Relaxed surfaces of NaCo3O6 (Cmcm)

Miller indices refer to the conventional cell with roughly a = 8.4 Å, b = 4.9 Å, c = 11.1 Å. A slab's termination, or an adsorbate's site, needn't be the most stable one. Unless it was free, the lattice is the bulk crystal's, which may come from another functional.

A (001) slab (12 Co, 4 Na and 24 O atoms), relaxed in r2SCAN:
40
Lattice="4.8419 0 0 0 8.3643 0 0 0 25.9554" pbc="T T F"
Na 3.18 0 7.686
O 4.025 1.376 9.234
O 1.615 2.775 9.248
O 4.045 4.182 9.237
O 1.615 5.59 9.248
O 4.025 6.989 9.234
O 1.598 0 9.254
Co 4.831 0 10.226
Co 2.414 1.406 10.215
Co 0.002 2.789 10.167
Co 2.425 4.182 10.156
Co 0.002 5.575 10.167
Co 2.414 6.958 10.215
O 3.24 2.806 11.132
O 0.799 4.182 11.116
O 3.24 5.559 11.132
O 3.217 0 11.157
O 0.799 1.39 11.155
O 0.799 6.974 11.155
Na 1.636 0 12.997
Na 4.057 4.182 12.959
O 3.228 0 14.84
O 0.827 1.377 14.825
O 3.227 2.792 14.802
O 0.804 4.182 14.799
O 3.227 5.572 14.802
O 0.827 6.988 14.825
Co 0.001 2.776 15.742
Co 2.418 4.182 15.73
Co 0.001 5.588 15.742
Co 0.012 0 15.801
Co 2.431 1.393 15.79
Co 2.431 6.971 15.79
O 1.632 0 16.72
O 4.044 1.408 16.709
O 1.612 2.806 16.722
O 4.028 4.182 16.702
O 1.612 5.558 16.722
O 4.044 6.957 16.709
Na 0.769 4.182 18.27

A (001) slab (6 Co, 2 Na and 12 O atoms, net moment 1 μB), relaxed in r2SCAN with the first 7 atoms held:
20
Lattice="4.8323 0 0 2.4066 4.1904 0 0 0 24.1226" pbc="T T F"
Na 3.224 2.779 11.145
O 4.019 1.404 12.983
O 1.616 2.795 12.978
O 4.01 4.181 12.978
Co 0 0 13.929
Co 2.408 1.394 13.929
Co 4.831 2.796 13.929
O 0.808 1.392 7.441
O 3.22 2.786 7.441
O 5.63 4.183 7.441
Co 2.416 1.387 8.348
Co 4.833 2.786 8.348
Co 2.41 4.184 8.347
O 4.023 1.398 9.319
O 1.622 2.787 9.32
O 4.014 4.171 9.32
O 0.807 1.393 14.921
O 3.208 2.806 14.911
O 5.629 4.185 14.921
Na 4.012 1.417 16.362
